Relaxed structures from a DFT study of interstitial Hf near the interface of monoclinic HfO2(001) on amorphous SiO2

They can include metastable forms and reference structures, such as a clean host or a free molecule. Learned potentials proposed many of the starting structures, and made any amorphous part.

A periodic cell (Hf51O178Si39, charge +1, net moment 1 μB), relaxed in r2SCAN:
268
Lattice="11.4649 0 0 0.1224 11.5557 0 0 0 26.6217" pbc="T T T"
O 6.046 3.979 0.04
O 2.908 8.615 0.006
O 10.441 1.792 0.119
O 0.499 4.075 0.052
O 7.844 8.842 0.075
O 1.222 6.729 0.213
O 3.597 11.271 0.225
O 9.65 5.306 0.518
O 0.608 9.303 0.516
O 7.377 0.174 0.58
O 2.79 2.426 0.696
O 5.435 6.967 0.677
Hf 3.517 6.748 0.916
Hf 10.001 9.009 1.007
Hf 5.616 11.438 0.964
Hf 0.784 2.204 1.189
Hf 7.804 4.461 1.291
Hf 9.076 0.729 1.372
Hf 2.421 10.077 1.549
Hf 4.523 3.187 1.567
Hf 0.128 5.553 1.599
O 1.208 0.288 1.746
O 8.237 2.6 1.72
Hf 6.802 7.92 1.653
O 3.591 4.951 1.869
O 5.836 9.667 1.864
O 10.641 7.347 2
O 5.41 1.404 2.36
O 7.745 6.177 2.419
O 10.122 10.676 2.397
O 3.27 8.323 2.532
O 0.914 3.751 2.551
O 10.809 1.724 2.725
O 6.111 4.018 2.704
O 8.594 8.66 2.694
O 3.9 10.936 2.804
O 1.618 6.265 2.864
O 10.297 5.088 3.207
O 8.085 0.538 3.253
O 3.541 2.855 3.349
O 1.26 9.739 3.272
O 5.857 7.534 3.454
Hf 7.18 2.358 3.649
Hf 0.208 0.003 3.654
Hf 9.486 6.963 3.71
Hf 2.574 4.654 3.782
Hf 4.832 9.299 3.772
Hf 3.96 1.009 4.119
Hf 1.749 7.936 4.138
Hf 8.654 10.297 4.098
Hf 10.872 3.328 4.156
Hf 6.319 5.642 4.157
O 1.933 0.765 4.425
O 6.637 10.007 4.447
O 8.886 2.979 4.513
O 4.316 5.372 4.508
O 11.212 7.551 4.567
O 5.876 1.338 5.019
O 10.543 10.55 5.034
O 1.307 3.62 5.132
O 8.225 5.92 5.094
O 3.636 8.239 5.154
O 11.155 1.459 5.341
O 6.618 3.786 5.334
O 2.06 6.071 5.434
O 8.939 8.386 5.361
O 4.374 10.713 5.365
O 10.499 4.385 5.949
O 1.354 8.961 5.928
O 8.276 11.29 5.916
O 3.593 1.994 5.964
O 5.962 6.589 6.028
Hf 1.577 1.723 6.325
Hf 8.492 4.052 6.345
Hf 6.282 10.954 6.31
Hf 3.939 6.343 6.396
Hf 10.838 8.615 6.357
Hf 9.899 0.41 6.718
Hf 5.333 2.742 6.721
Hf 0.765 5.055 6.82
Hf 7.695 7.34 6.786
Hf 3.098 9.64 6.766
O 8.975 2.234 7.133
O 4.375 4.521 7.143
O 6.715 9.122 7.099
O 2.128 11.427 7.052
O 11.318 6.855 7.243
O 10.878 10.271 7.647
O 6.216 1.038 7.654
O 1.653 3.338 7.732
O 8.575 5.647 7.754
O 4.007 7.95 7.768
O 4.78 10.514 7.944
O 0.097 1.281 7.96
O 7.014 3.621 7.974
O 9.347 8.191 8.033
O 2.452 5.904 8.057
O 8.82 0.075 8.521
O 2.004 9.289 8.521
O 4.304 2.435 8.554
O 11.149 4.7 8.628
O 6.664 7.03 8.673
Hf 7.913 1.87 8.911
Hf 1.087 11.106 8.9
Hf 3.332 4.201 8.998
Hf 5.669 8.807 8.958
Hf 10.228 6.516 9.085
Hf 4.702 0.596 9.3
Hf 0.164 2.889 9.395
Hf 7.099 5.204 9.436
Hf 9.379 9.826 9.375
Hf 2.496 7.546 9.476
O 2.704 0.26 9.674
O 7.391 9.534 9.736
O 9.637 2.434 9.87
O 5.095 4.894 9.87
O 0.529 7.087 9.937
O 11.262 10.12 10.217
O 6.593 0.84 10.26
O 2.031 3.176 10.322
O 8.966 5.367 10.382
O 4.437 7.735 10.395
O 7.329 3.294 10.531
O 5.138 10.235 10.528
O 0.461 0.988 10.564
O 2.835 5.605 10.662
O 9.685 7.918 10.733
O 4.319 1.618 11.086
O 2.117 8.832 11.121
O 8.977 10.952 11.152
O 11.256 3.866 11.268
O 6.72 6.118 11.516
Hf 2.315 1.216 11.552
Hf 9.213 3.627 11.591
Hf 7.059 10.471 11.619
Hf 4.714 5.921 11.653
Hf 0.114 8.247 11.727
Hf 6.131 2.2 11.806
Hf 3.86 9.468 11.916
Hf 10.762 11.531 11.861
Hf 1.56 4.591 12.057
Hf 8.393 7.037 12.407
O 7.516 8.77 12.387
O 3.025 11.143 12.357
O 5.013 3.866 12.507
O 1.461 6.89 12.613
O 11.027 9.83 12.732
O 9.648 1.658 12.799
O 7.216 0.673 12.888
O 2.549 2.895 12.871
O 7.617 3.076 13.049
O 4.024 7.704 13.005
O 9.339 4.955 13.076
O 5.452 10.518 13.113
O 0.713 0.682 13.171
O 10.465 7.085 13.19
O 3.285 5.395 13.305
O 4.797 1.612 13.625
Si 4.005 3.115 13.574
Si 2.727 6.896 13.618
Si 8.261 1.71 13.653
O 0.463 4.782 13.664
Si 10.575 5.589 13.934
Si 5.047 0.065 14.27
O 1.64 9.876 14.299
O 8 6.927 14.375
Si 0.864 11.335 14.506
O 3.892 3.518 15.093
O 2.344 7.45 15.095
O 3.938 11.099 15.135
O 10.812 11.055 15.065
O 8.229 1.687 15.277
O 6.17 0.253 15.406
O 10.368 5.391 15.524
O 8.997 9.097 15.464
Si 1.647 8.843 15.563
O 1.536 0.463 15.769
Si 8.201 7.697 15.764
O 0.094 8.667 15.956
Si 10.36 9.776 15.971
Si 6.919 1.403 16.244
O 6.037 2.767 16.425
Si 2.922 11.181 16.373
Si 4.649 3.617 16.506
O 6.781 8.006 16.454
O 2.459 9.65 16.73
O 4.825 5.2 16.776
O 8.985 6.905 16.975
Si 10.21 5.858 17.056
O 10.159 10.295 17.471
O 3.449 0.373 17.646
O 3.612 3.023 17.584
O 0.097 6.586 17.564
O 4.564 7.751 17.647
O 7.226 0.811 17.717
Si 6.06 8.382 17.832
Si 4.18 6.19 17.896
O 2.592 6.021 18.008
O 6.245 9.971 18.014
O 9.99 4.657 18.166
Si 3.153 1.757 18.456
Si 1.188 6.345 18.719
O 1.572 1.785 18.764
Si 7.049 11.153 18.775
Si 10.067 10.575 19.04
O 6.601 7.709 19.226
O 4.867 5.712 19.283
O 10.813 0.338 19.365
O 8.488 10.727 19.402
Si 10.707 4.354 19.618
O 0.676 5.111 19.634
O 1.324 7.66 19.634
Si 0.392 1.47 19.83
O 4.055 1.832 19.795
O 10.727 9.348 19.878
O 5.942 0.011 19.99
O 10.969 2.804 19.965
Si 6.078 6.429 20.063
O 7.311 5.417 20.255
O 1.778 10.089 20.42
Si 0.696 8.872 20.464
Si 4.831 0.84 20.804
O 9.789 4.9 20.841
O 1.148 0.982 21.208
Si 8.307 4.957 21.438
O 5.438 6.779 21.535
Si 2.154 11.202 21.538
O 3.758 11.499 21.478
O 5.705 1.637 21.925
O 7.813 3.484 21.973
O 0.506 8.446 22.027
O 5.315 4.162 22.071
Si 6.353 2.996 22.494
Si 5.027 5.656 22.619
O 8.22 6.091 22.62
O 1.679 10.576 22.989
O 3.521 5.639 23.163
Si 0.705 9.302 23.379
O 5.959 5.838 23.942
Si 7.404 6.552 23.944
O 10.745 9.798 23.939
O 6.505 2.844 24.134
Si 4.691 10.19 24.132
O 4.013 0.164 24.231
O 7.178 8.135 24.167
O 10.065 0.697 24.317
O 1.675 4.357 24.337
O 10.885 3.101 24.455
O 8.252 10.418 24.486
Si 3.172 4.884 24.556
O 1.299 8.385 24.578
O 4.04 3.447 24.816
O 10.833 5.644 24.784
Si 9.79 10.758 24.794
Si 0.256 4.341 25.07
Si 10.967 1.681 25.184
O 8.197 6.002 25.236
Si 7.299 9.351 25.235
Si 5.562 3.069 25.404
O 1.081 1.331 25.504
O 5.842 10.123 25.459
Hf 3.111 1.22 25.639
O 3.46 5.8 25.799
Si 9.701 6.236 25.777
O 10.091 7.762 26.022
Si 1.373 8.21 26.178
O 5.112 1.73 26.269
O 9.94 10.734 26.415

A periodic cell (Hf51O178Si39), relaxed in r2SCAN:
268
Lattice="11.4649 0 0 0.1224 11.5557 0 0 0 26.6217" pbc="T T T"
O 10.506 1.788 0.09
O 7.912 8.898 0.1
O 1.275 6.725 0.173
O 3.689 11.333 0.239
O 0.657 9.302 0.482
O 7.412 0.231 0.627
O 9.634 5.307 0.587
O 5.472 7.013 0.567
O 2.854 2.45 0.724
Hf 3.567 6.684 0.776
Hf 10.042 9.023 0.991
Hf 5.615 11.436 0.992
Hf 0.854 2.182 1.138
Hf 7.817 4.306 1.078
Hf 9.112 0.778 1.361
Hf 4.568 3.175 1.533
Hf 2.507 10.114 1.463
Hf 0.163 5.55 1.56
Hf 6.851 7.867 1.612
O 1.253 0.282 1.74
O 3.71 4.979 1.89
O 5.894 9.637 1.86
O 8.407 2.677 1.964
O 10.692 7.351 1.985
O 5.46 1.415 2.419
O 7.759 6.101 2.377
O 10.138 10.693 2.373
O 0.965 3.757 2.499
O 3.307 8.338 2.484
O 10.88 1.72 2.715
O 6.317 3.978 2.674
O 8.634 8.636 2.685
O 1.653 6.257 2.835
O 3.966 10.941 2.792
O 10.375 5.093 3.222
O 1.307 9.743 3.233
O 8.117 0.522 3.276
O 3.603 2.866 3.359
O 5.883 7.502 3.408
Hf 0.369 11.54 3.621
Hf 7.191 2.296 3.706
Hf 2.608 4.653 3.749
Hf 9.518 6.936 3.672
Hf 4.859 9.274 3.729
Hf 3.986 1.006 4.11
Hf 10.9 3.319 4.12
Hf 6.347 5.639 4.112
Hf 1.781 7.946 4.071
Hf 8.678 10.272 4.078
O 1.963 0.759 4.416
O 8.9 2.989 4.535
O 4.358 5.35 4.503
O 11.239 7.553 4.541
O 6.665 9.973 4.452
O 10.564 10.53 5.013
O 5.892 1.289 5.06
O 1.322 3.603 5.101
O 8.238 5.894 5.065
O 3.657 8.216 5.121
O 11.172 1.442 5.332
O 6.622 3.755 5.334
O 2.09 6.045 5.416
O 8.965 8.357 5.356
O 4.392 10.687 5.353
O 10.523 4.366 5.948
O 1.381 8.952 5.896
O 8.297 11.268 5.914
O 3.612 1.987 5.967
O 5.988 6.593 6
Hf 1.592 1.712 6.304
Hf 8.515 4.037 6.334
Hf 10.87 8.6 6.326
Hf 6.298 10.934 6.298
Hf 3.965 6.332 6.367
Hf 9.919 0.393 6.695
Hf 5.345 2.73 6.728
Hf 3.115 9.624 6.734
Hf 0.786 5.044 6.79
Hf 7.717 7.328 6.764
O 2.144 11.415 7.041
O 8.989 2.216 7.134
O 4.4 4.518 7.149
O 6.742 9.107 7.106
O 11.336 6.841 7.228
O 10.898 10.261 7.628
O 6.232 1.024 7.666
O 1.671 3.332 7.717
O 8.592 5.643 7.741
O 4.025 7.942 7.748
O 4.798 10.502 7.936
O 0.115 1.272 7.953
O 7.034 3.611 7.976
O 2.467 5.898 8.049
O 9.368 8.178 8.034
O 8.837 0.059 8.516
O 2.017 9.274 8.503
O 4.317 2.426 8.561
O 11.167 4.69 8.62
O 6.671 7.011 8.664
Hf 7.928 1.853 8.904
Hf 5.683 8.791 8.943
Hf 1.101 11.091 8.881
Hf 3.34 4.197 8.988
Hf 10.241 6.501 9.069
Hf 4.718 0.58 9.291
Hf 0.175 2.879 9.379
Hf 7.112 5.191 9.421
Hf 9.388 9.814 9.36
Hf 2.503 7.536 9.456
O 2.717 0.244 9.668
O 7.403 9.513 9.743
O 9.651 2.419 9.872
O 5.107 4.885 9.871
O 0.538 7.083 9.927
O 11.267 10.107 10.204
O 6.605 0.824 10.262
O 2.037 3.164 10.313
O 8.975 5.343 10.362
O 4.44 7.722 10.386
O 7.337 3.279 10.527
O 5.148 10.222 10.521
O 0.472 0.974 10.554
O 2.84 5.59 10.656
O 9.693 7.89 10.748
O 4.329 1.601 11.085
O 2.119 8.823 11.111
O 8.984 10.941 11.147
O 11.264 3.86 11.265
Hf 2.324 1.206 11.539
O 6.732 6.117 11.527
Hf 9.22 3.621 11.582
Hf 4.722 5.915 11.642
Hf 7.067 10.461 11.614
Hf 0.115 8.233 11.721
Hf 6.139 2.19 11.799
Hf 10.769 11.522 11.846
Hf 3.86 9.461 11.902
Hf 1.56 4.585 12.054
Hf 8.399 7.036 12.428
O 7.528 8.77 12.406
O 3.025 11.133 12.355
O 5.019 3.858 12.499
O 1.462 6.874 12.598
O 11.036 9.823 12.721
O 9.654 1.646 12.799
O 7.221 0.664 12.887
O 2.554 2.889 12.863
O 7.625 3.068 13.045
O 4.017 7.71 13.007
O 9.343 4.954 13.072
O 5.452 10.512 13.108
O 0.716 0.675 13.164
O 10.472 7.08 13.223
O 3.292 5.395 13.297
O 4.8 1.607 13.625
Si 4.011 3.109 13.564
Si 2.724 6.891 13.611
Si 8.266 1.702 13.65
O 0.466 4.777 13.673
Si 10.572 5.574 13.952
Si 5.046 0.058 14.264
O 1.628 9.863 14.3
O 8.007 6.933 14.403
Si 0.861 11.327 14.497
O 3.897 3.531 15.078
O 2.32 7.438 15.086
O 3.936 11.101 15.134
O 10.807 11.058 15.056
O 8.225 1.682 15.275
O 6.17 0.243 15.401
O 10.337 5.338 15.541
O 8.992 9.12 15.47
Si 1.636 8.835 15.567
O 1.53 0.449 15.765
Si 8.22 7.71 15.787
O 11.551 8.686 15.99
Si 10.353 9.797 15.984
Si 6.911 1.399 16.239
O 6.027 2.762 16.413
Si 2.917 11.171 16.371
Si 4.637 3.61 16.5
O 6.81 8.003 16.506
O 2.47 9.635 16.722
O 4.816 5.186 16.796
O 9.052 6.946 16.983
Si 10.232 5.848 17.071
O 0.181 6.504 17.505
O 10.139 10.342 17.473
O 3.587 3.001 17.554
O 3.422 0.362 17.653
O 7.206 0.818 17.717
O 4.582 7.731 17.684
Si 6.069 8.387 17.873
Si 4.221 6.166 17.953
O 6.22 9.985 18.033
O 2.64 5.978 18.129
O 9.96 4.723 18.25
Si 3.119 1.754 18.45
O 1.537 1.799 18.748
Si 1.2 6.347 18.741
Si 7.018 11.175 18.793
Si 10.042 10.616 19.046
O 4.977 5.689 19.298
O 6.619 7.748 19.275
O 10.772 0.389 19.373
O 8.463 10.75 19.41
O 1.302 7.725 19.56
Si 10.669 4.407 19.711
O 0.626 5.192 19.719
Si 0.37 1.505 19.839
O 4.013 1.845 19.786
O 10.71 9.391 19.876
O 5.916 0.05 20.001
O 10.968 2.849 19.987
Si 6.102 6.479 20.141
O 7.362 5.531 20.424
Si 0.688 8.91 20.44
O 1.764 10.13 20.401
Si 4.8 0.883 20.819
O 9.767 4.88 20.974
O 1.133 1.009 21.204
Si 2.136 11.228 21.541
O 3.737 11.524 21.488
Si 8.297 4.982 21.62
O 5.374 6.871 21.554
O 5.651 1.72 21.91
O 5.28 4.277 22.013
O 0.514 8.448 21.99
O 7.736 3.53 22.13
Si 6.218 3.082 22.565
Si 4.961 5.733 22.638
O 8.238 6.082 22.84
O 1.645 10.586 22.975
O 3.458 5.674 23.145
Si 0.694 9.291 23.356
O 10.716 9.742 23.913
O 5.874 5.946 23.966
Si 7.325 6.601 24.081
O 6.113 2.951 24.167
O 1.382 5 24.25
O 7.195 8.203 24.217
O 4.067 0.175 24.264
O 10.214 0.664 24.292
Si 4.621 10.17 24.304
O 11.09 3.031 24.351
O 3.309 3.249 24.548
Si 2.964 4.842 24.463
O 1.302 8.377 24.545
O 8.276 10.491 24.505
O 10.424 5.481 24.738
Si 9.836 10.766 24.782
Si 0.128 4.413 25.01
Si 11.094 1.662 25.172
Si 7.338 9.425 25.275
Hf 3.257 1.498 25.496
O 7.973 6.106 25.505
O 5.885 10.173 25.539
O 1.186 1.318 25.589
Si 6.281 3.11 25.777
O 3.509 5.582 25.781
Si 9.566 6.23 25.853
O 10.1 7.718 26.035
O 7.876 3.093 26.066
Si 1.413 8.209 26.142
O 5.243 1.881 26.39
O 9.992 10.735 26.4
O 0.472 4.111 26.601
O 2.96 8.6 26.558

A periodic cell (Hf51O178Si39, charge -1, net moment 1 μB), relaxed in r2SCAN:
268
Lattice="11.4649 0 0 0.1224 11.5557 0 0 0 26.6217" pbc="T T T"
O 10.481 1.796 0.078
O 7.922 8.845 0.126
O 1.249 6.68 0.154
O 3.617 11.279 0.212
O 6.003 4.168 0.304
O 5.496 7.03 0.546
O 0.648 9.266 0.452
O 9.63 5.266 0.577
O 2.873 2.455 0.708
Hf 3.607 6.636 0.706
O 7.391 0.065 0.774
Hf 10.027 9.003 0.986
Hf 5.54 11.42 0.999
Hf 0.874 2.172 1.108
Hf 7.701 4.404 1.136
Hf 9.084 0.772 1.347
Hf 4.654 3.198 1.431
Hf 2.488 10.088 1.444
Hf 0.156 5.529 1.544
Hf 6.831 7.881 1.635
O 1.231 0.267 1.729
O 8.272 2.642 1.828
O 3.68 4.979 1.877
O 5.829 9.591 1.854
O 10.672 7.332 1.974
O 5.472 1.428 2.406
O 7.748 6.09 2.399
O 10.136 10.672 2.375
O 0.956 3.746 2.483
O 3.296 8.344 2.521
O 10.862 1.724 2.695
O 8.627 8.624 2.698
O 6.324 3.985 2.823
O 1.616 6.25 2.846
O 3.97 10.961 2.764
O 10.367 5.089 3.222
O 1.287 9.734 3.233
O 8.185 0.551 3.318
O 3.611 2.875 3.345
O 5.886 7.499 3.445
Hf 0.356 11.536 3.594
Hf 7.185 2.285 3.702
Hf 2.623 4.638 3.711
Hf 9.522 6.928 3.673
Hf 4.839 9.272 3.723
Hf 3.98 1.041 4.07
Hf 10.903 3.312 4.095
Hf 1.784 7.933 4.062
Hf 8.682 10.273 4.068
Hf 6.335 5.633 4.151
O 1.955 0.765 4.398
O 6.661 9.995 4.428
O 8.893 3.029 4.493
O 4.346 5.357 4.52
O 11.231 7.556 4.537
O 10.564 10.524 5.018
O 5.883 1.286 5.053
O 1.322 3.597 5.089
O 8.238 5.899 5.085
O 3.656 8.203 5.138
O 11.159 1.44 5.319
O 4.379 10.677 5.341
O 6.63 3.745 5.39
O 2.079 6.044 5.418
O 8.96 8.358 5.362
O 10.526 4.357 5.944
O 1.379 8.948 5.896
O 8.293 11.251 5.924
O 3.61 1.984 5.962
O 5.982 6.576 6.044
Hf 1.59 1.712 6.276
Hf 8.521 4.036 6.327
Hf 10.869 8.601 6.314
Hf 6.289 10.934 6.274
Hf 3.948 6.33 6.368
Hf 9.918 0.387 6.677
Hf 5.341 2.724 6.721
Hf 3.114 9.623 6.721
Hf 0.786 5.039 6.768
Hf 7.719 7.326 6.763
O 2.137 11.413 7.03
O 8.98 2.206 7.114
O 6.729 9.101 7.094
O 4.39 4.509 7.151
O 11.329 6.835 7.22
O 10.897 10.258 7.628
O 6.232 1.021 7.66
O 1.672 3.332 7.71
O 8.594 5.639 7.749
O 4.021 7.943 7.759
O 0.113 1.275 7.94
O 4.795 10.503 7.927
O 7.041 3.608 7.991
O 2.464 5.901 8.046
O 9.368 8.177 8.035
O 8.847 0.061 8.515
O 2.015 9.276 8.501
O 4.318 2.422 8.566
O 11.169 4.689 8.617
O 6.684 7.017 8.681
Hf 7.931 1.851 8.89
Hf 5.684 8.79 8.929
Hf 1.101 11.092 8.862
Hf 3.341 4.194 8.975
Hf 10.247 6.498 9.056
Hf 4.723 0.575 9.278
Hf 9.394 9.816 9.344
Hf 0.181 2.877 9.361
Hf 7.12 5.187 9.412
Hf 2.509 7.538 9.442
O 2.721 0.239 9.661
O 7.408 9.518 9.731
O 9.655 2.426 9.859
O 5.113 4.887 9.863
O 0.541 7.088 9.918
O 11.271 10.105 10.197
O 6.61 0.82 10.252
O 2.04 3.157 10.307
O 8.978 5.35 10.371
O 4.443 7.719 10.388
O 0.474 0.973 10.54
O 7.344 3.276 10.526
O 5.152 10.217 10.511
O 2.842 5.585 10.644
O 9.698 7.888 10.748
O 4.335 1.591 11.082
O 2.123 8.827 11.106
O 8.987 10.939 11.14
O 11.27 3.86 11.257
Hf 2.33 1.199 11.522
O 6.736 6.114 11.538
Hf 9.228 3.623 11.57
Hf 4.73 5.914 11.626
Hf 7.073 10.454 11.599
Hf 0.124 8.233 11.708
Hf 6.146 2.185 11.785
Hf 10.773 11.518 11.827
Hf 3.863 9.459 11.893
Hf 1.569 4.578 12.035
Hf 8.417 7.032 12.41
O 7.539 8.764 12.395
O 3.036 11.133 12.356
O 5.023 3.847 12.484
O 1.472 6.872 12.582
O 11.039 9.823 12.713
O 9.662 1.645 12.784
O 7.228 0.662 12.875
O 2.558 2.881 12.852
O 7.629 3.068 13.035
O 4.022 7.716 13.007
O 0.719 0.665 13.145
O 9.357 4.945 13.072
O 5.466 10.505 13.095
O 10.492 7.073 13.21
O 3.303 5.394 13.278
Si 4.016 3.098 13.546
O 4.8 1.596 13.622
Si 8.273 1.702 13.631
Si 2.731 6.886 13.594
O 0.484 4.774 13.663
Si 10.59 5.569 13.942
Si 5.054 0.046 14.251
O 1.633 9.843 14.28
O 8.059 6.944 14.4
Si 0.866 11.309 14.47
O 10.817 11.047 15.045
O 3.908 3.538 15.054
O 2.321 7.418 15.075
O 3.955 11.062 15.122
O 8.234 1.687 15.256
O 6.18 0.24 15.384
O 10.366 5.331 15.535
Si 1.635 8.814 15.547
O 8.985 9.141 15.531
O 1.546 0.435 15.729
Si 8.251 7.698 15.797
O 11.548 8.662 15.96
Si 10.374 9.799 15.993
Si 6.923 1.397 16.217
Si 2.922 11.149 16.345
O 6.021 2.745 16.407
Si 4.633 3.598 16.483
O 6.828 7.93 16.508
O 2.461 9.618 16.704
O 4.83 5.17 16.788
O 9.095 6.937 16.986
Si 10.274 5.837 17.066
O 3.557 2.986 17.51
O 0.224 6.497 17.494
O 10.248 10.361 17.485
O 3.419 0.345 17.624
O 4.59 7.734 17.65
O 7.255 0.816 17.685
Si 6.076 8.391 17.845
Si 4.253 6.167 17.938
O 6.257 9.991 17.927
O 2.676 5.973 18.128
O 10.014 4.708 18.244
Si 3.113 1.736 18.417
O 1.536 1.768 18.747
Si 1.239 6.35 18.735
Si 7.05 11.155 18.734
Si 10.078 10.611 19.057
O 5.031 5.71 19.274
O 6.592 7.822 19.284
O 10.764 0.398 19.433
O 8.484 10.711 19.36
O 1.333 7.734 19.542
O 4.036 1.831 19.726
Si 10.716 4.415 19.715
O 0.675 5.193 19.713
O 5.927 0.01 19.921
Si 0.393 1.499 19.872
O 10.738 9.386 19.892
O 11.014 2.861 20.021
Si 6.119 6.528 20.143
O 7.423 5.634 20.396
Si 0.727 8.911 20.441
O 1.792 10.138 20.385
Si 4.836 0.864 20.747
O 9.815 4.939 20.955
O 1.177 0.998 21.222
O 3.789 11.512 21.433
O 5.367 6.88 21.549
Si 2.198 11.217 21.537
Si 8.332 5.018 21.582
O 5.71 1.742 21.77
O 5.334 4.288 21.913
O 7.789 3.531 21.975
O 0.584 8.439 21.988
Si 6.279 3.091 22.451
Si 4.963 5.7 22.601
O 8.228 6.045 22.856
O 1.762 10.549 22.969
O 3.45 5.603 23.072
Si 0.808 9.264 23.363
O 5.843 5.887 23.944
O 6.229 2.966 24.045
O 10.863 9.743 23.951
Si 7.294 6.519 24.108
Si 5.883 11.441 24.134
O 4.183 0.332 24.188
O 1.378 4.966 24.205
O 10.203 0.636 24.287
O 11.061 3.015 24.338
O 7.132 8.111 24.282
Si 2.964 4.793 24.412
O 3.294 3.213 24.515
O 1.392 8.314 24.532
O 8.403 10.286 24.471
O 10.433 5.467 24.727
Si 9.909 10.715 24.792
Si 0.134 4.393 24.989
Si 11.075 1.647 25.168
Si 6.724 1.953 25.291
Si 7.361 9.357 25.288
Hf 3.257 1.46 25.483
O 7.972 5.997 25.506
O 6.015 10.275 25.511
O 1.16 1.304 25.59
O 3.5 5.581 25.709
Si 9.563 6.192 25.849
O 10.074 7.691 26.021
Si 1.425 8.163 26.14
O 5.238 1.729 26.351
O 10.008 10.729 26.412
O 0.481 4.089 26.577
O 2.956 8.539 26.598
